Relaxed structures: Pm-3m Pd3Sn(100) on I4/mcm Zr2Ni(101)

8 cells of Pd3Sn(100) on 5 of Zr2Ni(101), with [001] along [10-1]; the film is strained by +4.0% and +1.0% in the plane and −2.8% along its normal. The learned potential PET-MAD placed the film on the substrate, for up to three pairs of terminations. DFT then relaxed up to 6 Å on each side of the interface, with the rest of the substrate held and the rest of the film rigid, and the same atoms of each slab alone.

The interface (30 Ni, 72 Pd, 24 Sn and 60 Zr atoms), relaxed in r2SCAN+rVV10:
186
Lattice="6.5618 5.0951 0 -13.1715 10.1902 0 0 0 35.84" pbc="T T F"
Zr -5.863 4.864 6.868
Zr -0.604 4.864 6.868
Zr 4.655 4.864 6.868
Zr -9.819 9.959 6.868
Zr -4.56 9.959 6.868
Ni -3.29 5.5 7.186
Ni 1.969 5.5 7.186
Ni -12.505 10.596 7.186
Ni -7.246 10.596 7.186
Ni -1.987 10.596 7.186
Zr -3.324 2.836 7.475
Zr 1.935 2.836 7.475
Zr -7.28 7.931 7.475
Zr -2.021 7.931 7.475
Zr -5.977 13.026 7.475
Zr -0.775 2.155 8.768
Zr -4.732 7.251 8.768
Zr 0.528 7.251 8.768
Zr -8.688 12.346 8.768
Zr -3.429 12.346 8.768
Ni -4.732 4.496 9.098
Ni 0.527 4.496 9.098
Ni 5.786 4.496 9.098
Ni -8.689 9.591 9.098
Ni -3.43 9.591 9.098
Zr -2.067 5.241 9.439
Zr 3.192 5.241 9.439
Zr -11.282 10.336 9.439
Zr -6.023 10.336 9.439
Zr -0.764 10.336 9.439
Zr -3.341 2.82 10.791
Zr 1.918 2.82 10.791
Zr -7.298 7.915 10.791
Zr -2.039 7.915 10.791
Zr -5.995 13.01 10.791
Ni -0.721 3.526 11.164
Ni 4.538 3.526 11.164
Ni -9.937 8.621 11.164
Ni -4.678 8.621 11.164
Ni 0.581 8.621 11.164
Zr -0.684 0.801 11.506
Zr -4.64 5.896 11.506
Zr 0.619 5.896 11.506
Zr -8.596 10.992 11.506
Zr -3.337 10.992 11.506
Zr -2.038 5.288 12.779
Zr 3.228 5.255 12.841
Zr -11.251 10.346 12.834
Zr -0.74 10.348 12.802
Zr -6 10.369 12.821
Ni -1.973 2.521 13.168
Ni -0.656 7.632 13.182
Ni -5.974 7.652 13.19
Ni -9.896 12.707 13.214
Ni -4.648 12.719 13.21
Zr -3.303 8.322 13.49
Zr 1.941 8.331 13.519
Zr 0.671 3.236 13.566
Zr -8.563 8.288 13.557
Zr -7.268 13.396 13.571
Zr -4.712 5.955 14.806
Zr -0.638 0.794 14.923
Zr -8.553 10.96 14.914
Zr -3.283 10.956 14.859
Zr 0.647 5.969 14.961
Ni -1.9 6.685 15.172
Ni 3.31 6.693 15.232
Ni 1.995 1.553 15.279
Ni -7.189 6.611 15.348
Ni -5.903 11.71 15.309
Zr -1.918 3.899 15.412
Zr 3.287 3.923 15.558
Zr -11.186 8.945 15.56
Zr -5.968 9.004 15.56
Zr -0.643 8.97 15.558
Zr -3.428 8.216 16.83
Ni -3.299 5.69 16.881
Zr -8.566 8.144 17.017
Zr 1.989 8.425 17.009
Zr 0.617 3.1 17.096
Zr -7.256 13.234 17.121
Ni 1.94 5.813 17.18
Ni -1.842 10.477 17.237
Ni 0.633 0.505 17.284
Ni -7.192 10.63 17.402
Zr -4.449 11.131 17.574
Zr -9.893 11.183 17.575
Zr 4.48 6.277 17.692
Zr -5.902 6.321 17.879
Zr -0.853 6.6 18.012
Pd -1.905 4.041 18.1
Pd 3.314 3.905 18.315
Pd -11.118 8.844 18.425
Pd -5.758 8.879 18.681
Pd -0.083 9.038 18.82
Pd 0.776 4.928 19.154
Pd 5.939 4.645 19.313
Pd -3.43 5.931 19.335
Pd -2.85 8.814 19.264
Pd -8.481 9.345 19.389
Pd -2.419 11.671 19.415
Pd 1.766 1.997 19.473
Pd 2.626 7.781 19.467
Pd -5.8 11.791 19.552
Pd -8.386 12.146 19.555
Pd -0.834 2.394 19.764
Pd -1.526 7.024 21.073
Sn -2.186 4.233 21.182
Pd -5.121 4.577 21.164
Pd 3.929 6.015 21.159
Sn -4.53 7.449 21.173
Pd -7.18 7.592 21.196
Pd -4.257 10.187 21.199
Sn -3.852 13.07 21.21
Sn 3.498 3.428 21.314
Sn 1.125 6.633 21.317
Sn -1.248 9.89 21.265
Pd -10.033 10.658 21.307
Sn -7.055 10.37 21.42
Sn 0.381 0.8 21.508
Pd 0.786 3.808 21.505
Pd -6.67 13.387 21.509
Pd 2.811 7.966 23.09
Pd -2.904 8.578 23.139
Pd -2.554 11.437 23.126
Pd -0.979 2.48 23.188
Pd -0.582 5.38 23.224
Pd -3.408 5.752 23.152
Pd -0.058 8.232 23.212
Pd -8.684 9.125 23.201
Pd -8.348 12.016 23.222
Pd 1.983 2.157 23.285
Pd 5.202 4.728 23.294
Pd 2.371 5.101 23.306
Pd -6.248 6.002 23.261
Pd -5.773 8.84 23.276
Pd -11.541 9.458 23.333
Pd -5.416 11.707 23.253
Sn 0.342 0.902 25.125
Sn 3.623 3.45 25.125
Sn -2.131 4.087 25.125
Sn 1.15 6.634 25.125
Sn -4.604 7.271 25.125
Sn -1.323 9.819 25.125
Sn -7.076 10.455 25.125
Sn -3.796 13.003 25.125
Pd 0.742 3.77 25.165
Pd -5.011 4.407 25.165
Pd 4.023 6.317 25.165
Pd -1.73 6.954 25.165
Pd -7.484 7.591 25.165
Pd -4.203 10.139 25.165
Pd -9.957 10.776 25.165
Pd -6.676 13.323 25.165
Pd 1.986 2.182 27.099
Pd -0.892 2.497 27.088
Pd 5.267 4.73 27.099
Pd 2.389 5.044 27.088
Pd -0.486 5.367 27.099
Pd -3.365 5.681 27.088
Pd -6.24 6.003 27.099
Pd 2.795 7.914 27.099
Pd -0.084 8.229 27.088
Pd -2.959 8.551 27.099
Pd -5.837 8.866 27.088
Pd -8.713 9.188 27.099
Pd -11.591 9.502 27.088
Pd -2.557 11.413 27.088
Pd -5.432 11.736 27.099
Pd -8.31 12.05 27.088
Sn 0.345 0.905 28.96
Sn 3.626 3.452 28.96
Pd 0.749 3.773 28.982
Sn -2.128 4.089 28.96
Pd -5.005 4.41 28.982
Pd 4.03 6.32 28.982
Sn 1.153 6.637 28.96
Pd -1.724 6.957 28.982
Sn -4.6 7.274 28.96
Pd -7.477 7.594 28.982
Sn -1.319 9.821 28.96
Pd -4.196 10.142 28.982
Sn -7.073 10.458 28.96
Pd -9.95 10.778 28.982
Sn -3.792 13.006 28.96
Pd -6.669 13.326 28.982

The strained slab of Pm-3m Pd3Sn(100) alone (72 Pd and 24 Sn atoms), relaxed in r2SCAN+rVV10:
96
Lattice="6.5618 5.0951 0 -13.1715 10.1902 0 0 0 23.04" pbc="T T F"
Pd 2.018 2.197 6.772
Pd -0.859 2.515 6.785
Pd 5.297 4.744 6.772
Pd 2.422 5.062 6.786
Pd -0.456 5.382 6.772
Pd -3.332 5.7 6.787
Pd -6.21 6.018 6.771
Pd 2.824 7.929 6.771
Pd -0.051 8.247 6.784
Pd -2.928 8.567 6.771
Pd -5.805 8.884 6.781
Pd -8.683 9.202 6.772
Pd -11.558 9.521 6.784
Pd -2.524 11.431 6.789
Pd -5.401 11.751 6.772
Pd -8.276 12.067 6.787
Sn 0.377 0.922 8.534
Sn 3.658 3.47 8.535
Sn -2.096 4.106 8.535
Sn 1.185 6.655 8.534
Sn -4.57 7.293 8.534
Sn -1.287 9.838 8.535
Sn -7.04 10.474 8.534
Sn -3.762 13.025 8.535
Pd 0.78 3.789 8.642
Pd -4.974 4.426 8.642
Pd 4.061 6.338 8.642
Pd -1.692 6.976 8.642
Pd -7.443 7.613 8.642
Pd -4.168 10.156 8.642
Pd -9.919 10.794 8.643
Pd -6.636 13.344 8.642
Pd 2.021 2.201 10.538
Pd -0.857 2.51 10.542
Pd 5.292 4.742 10.538
Pd 2.417 5.067 10.542
Pd -0.461 5.379 10.538
Pd -3.335 5.702 10.541
Pd -6.212 6.018 10.538
Pd 2.828 7.933 10.539
Pd -0.05 8.244 10.543
Pd -2.928 8.568 10.539
Pd -5.806 8.884 10.544
Pd -8.685 9.202 10.538
Pd -11.562 9.525 10.543
Pd -2.524 11.431 10.54
Pd -5.4 11.753 10.538
Pd -8.275 12.065 10.541
Sn 0.377 0.922 12.414
Sn 3.658 3.47 12.414
Sn -2.096 4.107 12.414
Sn 1.185 6.654 12.414
Sn -4.568 7.291 12.414
Sn -1.287 9.839 12.414
Sn -7.041 10.476 12.414
Sn -3.76 13.023 12.414
Pd 0.778 3.79 12.454
Pd -4.976 4.427 12.454
Pd 4.059 6.338 12.454
Pd -1.695 6.975 12.454
Pd -7.448 7.612 12.454
Pd -4.167 10.159 12.454
Pd -9.921 10.796 12.454
Pd -6.64 13.344 12.454
Pd 2.022 2.203 14.387
Pd -0.857 2.517 14.377
Pd 5.303 4.75 14.387
Pd 2.424 5.065 14.377
Pd -0.451 5.387 14.387
Pd -3.329 5.702 14.377
Pd -6.204 6.024 14.387
Pd 2.83 7.935 14.387
Pd -0.048 8.249 14.377
Pd -2.923 8.572 14.387
Pd -5.802 8.886 14.377
Pd -8.677 9.208 14.387
Pd -11.555 9.523 14.377
Pd -2.521 11.434 14.377
Pd -5.396 11.756 14.387
Pd -8.274 12.07 14.377
Sn 0.381 0.925 16.249
Sn 3.662 3.473 16.249
Sn -2.092 4.11 16.249
Sn 1.189 6.657 16.249
Sn -4.565 7.294 16.249
Sn -1.284 9.842 16.249
Sn -7.037 10.479 16.249
Sn -3.756 13.026 16.249
Pd 0.785 3.793 16.271
Pd -4.969 4.43 16.271
Pd 4.066 6.34 16.271
Pd -1.688 6.977 16.271
Pd -7.442 7.614 16.271
Pd -4.161 10.162 16.271
Pd -9.914 10.799 16.271
Pd -6.633 13.346 16.271

The interface (30 Ni, 72 Pd, 24 Sn and 60 Zr atoms), relaxed in r2SCAN+rVV10:
186
Lattice="6.5618 5.0951 0 -13.1715 10.1902 0 0 0 35.84" pbc="T T F"
Zr -5.863 4.864 6.829
Zr -0.604 4.864 6.829
Zr 4.655 4.864 6.829
Zr -9.819 9.959 6.829
Zr -4.56 9.959 6.829
Ni -3.29 5.5 7.147
Ni 1.969 5.5 7.147
Ni -12.505 10.596 7.147
Ni -7.246 10.596 7.147
Ni -1.987 10.596 7.147
Zr -3.324 2.836 7.436
Zr 1.935 2.836 7.436
Zr -7.28 7.931 7.436
Zr -2.021 7.931 7.436
Zr -5.977 13.026 7.436
Zr -0.775 2.155 8.729
Zr -4.732 7.251 8.729
Zr 0.528 7.251 8.729
Zr -8.688 12.346 8.729
Zr -3.429 12.346 8.729
Ni -4.732 4.496 9.059
Ni 0.527 4.496 9.059
Ni 5.786 4.496 9.059
Ni -8.689 9.591 9.059
Ni -3.43 9.591 9.059
Zr -2.067 5.241 9.401
Zr 3.192 5.241 9.401
Zr -11.282 10.336 9.401
Zr -6.023 10.336 9.401
Zr -0.764 10.336 9.401
Zr -3.341 2.82 10.752
Zr 1.918 2.82 10.752
Zr -7.298 7.915 10.752
Zr -2.039 7.915 10.752
Zr -5.995 13.01 10.752
Ni -0.721 3.526 11.126
Ni 4.538 3.526 11.126
Ni -9.937 8.621 11.126
Ni -4.678 8.621 11.126
Ni 0.581 8.621 11.126
Zr -0.684 0.801 11.468
Zr -4.64 5.896 11.468
Zr 0.619 5.896 11.468
Zr -8.596 10.992 11.468
Zr -3.337 10.992 11.468
Zr -5.99 10.324 12.745
Zr -11.275 10.351 12.722
Zr -2.031 5.284 12.817
Zr 3.207 5.266 12.796
Zr -0.717 10.352 12.799
Ni -4.672 12.689 13.109
Ni 3.228 2.545 13.158
Ni -2.02 2.56 13.171
Ni -5.932 7.61 13.164
Ni -0.678 7.647 13.193
Zr -8.577 8.291 13.438
Zr 0.62 3.255 13.506
Zr -3.275 8.337 13.523
Zr 1.961 8.351 13.539
Zr -7.328 13.387 13.451
Zr -0.692 0.77 14.745
Zr -8.643 10.944 14.775
Zr -4.566 5.91 14.934
Zr 0.669 5.891 14.882
Zr -3.332 10.994 14.854
Ni 1.914 1.487 15.138
Ni -5.974 11.665 15.126
Ni -7.231 6.654 15.222
Ni 3.286 6.628 15.263
Ni -1.956 6.711 15.298
Zr -11.272 8.921 15.368
Zr -5.89 8.97 15.472
Zr 3.219 3.842 15.572
Zr -1.956 3.922 15.564
Zr -0.629 9.041 15.565
Zr -8.698 8.248 16.779
Zr 0.587 3.114 16.878
Zr -7.464 13.173 16.854
Zr 2.034 8.249 16.986
Zr -3.27 8.337 17.031
Ni -7.279 10.516 17.038
Ni -12.524 10.5 17.093
Ni -2.043 10.762 17.233
Ni 2.093 5.558 17.374
Ni -3.239 5.702 17.375
Zr 4.739 6.085 17.401
Zr -10.088 11.195 17.42
Zr -0.572 6.218 17.474
Zr -5.988 6.357 17.54
Zr -4.857 11.654 17.547
Sn -2 4.027 18.958
Sn 3.513 3.778 19.095
Pd -7.411 7.972 19.224
Pd -6.479 13.878 19.204
Pd 0.814 4.226 19.362
Pd -4.722 4.668 19.387
Sn -1.113 9.763 19.363
Pd -3.79 10.238 19.379
Pd -1.8 7.143 19.513
Sn -7.059 10.764 19.531
Sn 0.513 1.306 19.559
Sn -10.205 8.415 19.553
Pd 3.918 6.599 19.679
Sn 1.281 6.972 19.701
Sn -4.453 7.598 19.727
Pd -9.817 11.161 19.867
Pd -5.301 12.06 21.115
Pd -0.876 2.965 21.247
Pd -6.212 6.278 21.219
Pd -8.112 12.646 21.228
Pd -2.408 11.734 21.275
Pd 1.99 2.599 21.42
Pd 5.458 5.152 21.36
Pd -0.413 5.711 21.401
Pd -0.005 8.564 21.416
Pd -5.722 9.241 21.369
Pd 2.486 5.297 21.542
Pd -3.276 5.942 21.499
Pd -8.52 9.462 21.47
Pd -11.489 9.798 21.509
Pd -3.727 3.176 21.557
Pd -2.836 8.866 21.567
Sn 0.431 1.27 23.344
Pd 0.777 4.081 23.329
Pd -4.993 4.793 23.33
Pd 4.203 6.666 23.304
Sn -4.521 7.586 23.348
Pd -7.321 7.873 23.283
Sn -10.229 8.209 23.348
Pd -4.135 10.581 23.261
Sn -6.957 10.854 23.337
Pd -9.77 11.194 23.252
Pd -6.554 13.614 23.283
Sn 3.779 3.779 23.368
Sn -2.011 4.416 23.383
Sn 1.241 6.949 23.368
Pd -1.587 7.263 23.355
Sn -1.226 10.197 23.375
Pd 2.091 2.523 25.248
Pd -0.784 2.844 25.245
Pd -3.662 3.16 25.248
Pd 5.372 5.071 25.248
Pd 2.497 5.392 25.245
Pd -0.381 5.708 25.248
Pd -3.256 6.029 25.245
Pd -6.135 6.345 25.248
Pd 0.025 8.576 25.245
Pd -2.854 8.892 25.248
Pd -5.729 9.213 25.245
Pd -8.608 9.529 25.248
Pd -11.482 9.85 25.245
Pd -2.448 11.761 25.245
Pd -5.327 12.077 25.248
Pd -8.201 12.397 25.245
Pd 0.86 4.119 27.138
Pd -4.894 4.756 27.138
Pd 4.141 6.667 27.138
Pd -1.613 7.304 27.138
Pd -7.367 7.941 27.138
Pd -4.086 10.488 27.138
Pd -9.839 11.125 27.138
Pd -6.558 13.673 27.138
Sn 0.453 1.248 27.225
Sn 3.734 3.796 27.225
Sn -2.02 4.433 27.225
Sn 1.261 6.981 27.225
Sn -4.493 7.617 27.225
Sn -10.246 8.254 27.225
Sn -1.212 10.165 27.225
Sn -6.965 10.802 27.225
Pd 2.094 2.524 28.998
Pd -0.777 2.843 28.985
Pd -3.659 3.161 28.998
Pd 5.375 5.071 28.998
Pd 2.504 5.391 28.985
Pd -0.378 5.708 28.998
Pd -3.25 6.028 28.985
Pd -6.132 6.345 28.998
Pd 0.031 8.575 28.985
Pd -2.851 8.893 28.998
Pd -5.722 9.212 28.985
Pd -8.605 9.53 28.998
Pd -11.476 9.849 28.985
Pd -2.441 11.76 28.985
Pd -5.324 12.077 28.998
Pd -8.195 12.396 28.985

The strained slab of Pm-3m Pd3Sn(100) alone (72 Pd and 24 Sn atoms), relaxed in r2SCAN+rVV10:
96
Lattice="6.5618 5.0951 0 -13.1715 10.1902 0 0 0 23.04" pbc="T T F"
Pd 0.825 4.083 6.76
Pd -4.929 4.72 6.76
Pd 4.105 6.63 6.76
Pd -1.648 7.267 6.76
Pd -7.402 7.904 6.76
Pd -4.121 10.452 6.76
Pd -9.874 11.088 6.76
Pd -6.593 13.636 6.76
Sn 0.42 1.216 6.852
Sn 3.701 3.764 6.852
Sn -2.053 4.401 6.852
Sn 1.228 6.948 6.852
Sn -4.525 7.585 6.852
Sn -10.279 8.222 6.852
Sn -1.245 10.133 6.852
Sn -6.998 10.769 6.852
Pd 2.06 2.49 8.669
Pd -0.816 2.809 8.681
Pd -3.693 3.127 8.669
Pd 5.341 5.038 8.669
Pd 2.465 5.356 8.681
Pd -0.412 5.674 8.669
Pd -3.289 5.993 8.681
Pd -6.166 6.311 8.669
Pd -0.008 8.541 8.681
Pd -2.885 8.859 8.669
Pd -5.761 9.178 8.681
Pd -8.638 9.496 8.669
Pd -11.515 9.815 8.681
Pd -2.48 11.725 8.681
Pd -5.358 12.043 8.669
Pd -8.234 12.362 8.681
Pd 0.825 4.083 10.551
Pd -4.929 4.72 10.551
Pd 4.105 6.63 10.551
Pd -1.648 7.267 10.551
Pd -7.402 7.904 10.551
Pd -4.121 10.451 10.551
Pd -9.874 11.088 10.551
Pd -6.593 13.636 10.551
Sn 0.419 1.216 10.682
Sn 3.7 3.763 10.682
Sn -2.054 4.4 10.682
Sn 1.227 6.948 10.682
Sn -4.526 7.585 10.682
Sn -10.28 8.222 10.682
Sn -1.245 10.132 10.682
Sn -6.999 10.769 10.682
Pd 2.059 2.489 12.519
Pd -0.816 2.81 12.516
Pd -3.695 3.126 12.519
Pd 5.34 5.036 12.519
Pd 2.465 5.357 12.516
Pd -0.414 5.673 12.519
Pd -3.289 5.994 12.516
Pd -6.167 6.31 12.519
Pd -0.008 8.542 12.516
Pd -2.886 8.858 12.519
Pd -5.761 9.178 12.516
Pd -8.64 9.495 12.519
Pd -11.515 9.815 12.516
Pd -2.48 11.726 12.516
Pd -5.359 12.042 12.519
Pd -8.234 12.363 12.516
Pd 0.827 4.085 14.409
Pd -4.926 4.722 14.409
Pd 4.108 6.632 14.409
Pd -1.645 7.269 14.409
Pd -7.399 7.906 14.409
Pd -4.118 10.454 14.409
Pd -9.872 11.091 14.409
Pd -6.591 13.638 14.409
Sn 0.421 1.214 14.496
Sn 3.701 3.762 14.496
Sn -2.052 4.399 14.496
Sn 1.229 6.946 14.496
Sn -4.525 7.583 14.496
Sn -10.278 8.22 14.496
Sn -1.244 10.131 14.496
Sn -6.998 10.768 14.496
Pd 2.062 2.489 16.269
Pd -0.809 2.809 16.256
Pd -3.692 3.126 16.269
Pd 5.343 5.037 16.269
Pd 2.472 5.356 16.256
Pd -0.411 5.674 16.269
Pd -3.282 5.993 16.256
Pd -6.165 6.311 16.269
Pd -0.001 8.541 16.256
Pd -2.884 8.858 16.269
Pd -5.755 9.178 16.256
Pd -8.637 9.495 16.269
Pd -11.508 9.815 16.256
Pd -2.474 11.725 16.256
Pd -5.356 12.043 16.269
Pd -8.227 12.362 16.256
